Relaxed surfaces of Hf2Sc4N5 (C2/m)

Miller indices refer to the conventional cell with roughly a = 5.5 Å, b = 9.6 Å, c = 5.5 Å, beta = 109.5°. A slab's termination, or an adsorbate's site, needn't be the most stable one. Unless it was free, the lattice is the bulk crystal's, which may come from another functional.

A (10-1) slab (10 Hf, 25 N and 20 Sc atoms), relaxed in r2SCAN:
55
Lattice="6.359 0 0 0 9.6009 0 0 0 24.3135" pbc="T T F"
Hf 1.575 0 7.613
N 0.011 1.551 7.59
N 3.17 1.556 7.618
Sc 4.718 3.107 7.65
Sc 4.718 6.494 7.65
N 0.011 8.05 7.59
N 3.17 8.045 7.618
Sc 1.639 3.097 7.677
N 3.192 4.8 7.658
Sc 1.639 6.504 7.677
Hf 4.781 0 7.797
Hf 3.182 4.8 9.775
N 4.771 0 9.887
Sc 3.216 1.68 9.928
Sc 6.335 1.677 9.889
N 1.595 3.233 9.862
N 4.769 3.225 9.862
N 1.595 6.368 9.862
N 4.769 6.376 9.862
Sc 3.216 7.921 9.928
Sc 6.335 7.924 9.889
Hf 0.005 4.8 9.994
Hf 4.777 0 12.016
Sc 1.561 3.119 12.145
Sc 1.561 6.482 12.145
N 0.005 1.582 12.157
N 3.184 1.567 12.157
Sc 4.808 3.119 12.169
N 0.005 4.8 12.157
Sc 4.808 6.482 12.169
N 0.005 8.019 12.157
N 3.184 8.034 12.157
Hf 1.592 0 12.297
Hf 0.004 4.8 14.32
N 1.598 0 14.426
Sc 0.034 1.677 14.424
Sc 3.153 1.68 14.385
Sc 0.034 7.924 14.424
Sc 3.153 7.921 14.385
N 1.599 3.225 14.452
N 4.773 3.233 14.452
Hf 3.187 4.8 14.538
N 1.599 6.376 14.452
N 4.773 6.368 14.452
Hf 1.588 0 16.517
Sc 4.73 3.097 16.637
Sc 4.73 6.504 16.637
Hf 4.794 0 16.7
N 3.198 1.556 16.696
N 6.357 1.551 16.724
Sc 1.65 3.107 16.664
N 3.177 4.8 16.655
Sc 1.65 6.494 16.664
N 3.198 8.045 16.696
N 6.357 8.05 16.724

A (131) slab (10 Hf, 25 N and 20 Sc atoms), relaxed in r2SCAN:
55
Lattice="7.1349 0 0 2.8749 8.6003 0 0 0 24.1851" pbc="T T F"
N 8.305 6.78 7.549
Sc 6.182 7.516 7.533
N 3.906 1.074 7.595
N 6.854 2.496 7.582
Sc 4.773 3.175 7.583
N 5.368 5.395 7.596
N 3.997 8.229 7.594
Sc 6.046 0.346 7.689
Hf 1.777 1.654 7.689
Sc 7.462 4.709 7.651
Hf 3.307 6.224 7.687
N 1.837 1.766 9.773
Sc 6.827 2.509 9.787
N 4.677 3.22 9.807
N 7.501 4.668 9.828
N 3.272 6.098 9.784
Sc 8.285 6.783 9.828
N 6.066 0.362 9.852
Hf 4.006 1.177 9.86
Sc 2.486 3.937 9.921
Hf 5.367 5.256 9.859
Sc 3.881 8.283 9.909
Sc 3.27 6.097 12.004
Hf 6.039 0.255 12.1
N 3.941 1.067 12.073
Sc 1.869 1.746 12.061
Sc 4.58 3.268 12.124
N 2.507 3.947 12.112
Hf 7.545 4.759 12.085
N 5.386 5.371 12.059
N 8.229 6.807 12.093
N 3.937 8.243 12.126
Sc 6.053 7.517 12.181
Sc 3.962 1.077 14.264
Hf 2.442 3.837 14.325
N 7.517 4.652 14.333
Sc 5.442 5.331 14.276
Hf 3.956 8.358 14.326
N 6.082 0.346 14.357
N 1.771 1.794 14.378
Sc 6.756 2.504 14.398
N 4.611 3.248 14.412
Sc 8.173 6.831 14.358
N 6.051 7.516 14.401
Sc 6.121 0.305 16.534
Hf 4.671 3.36 16.496
Sc 7.537 4.668 16.496
Hf 6.016 7.39 16.498
Sc 1.675 1.839 16.602
N 6.729 2.518 16.603
N 2.542 3.94 16.59
N 5.326 5.385 16.591
N 8.153 6.834 16.636
N 3.955 8.218 16.589
Sc 3.141 6.098 16.652
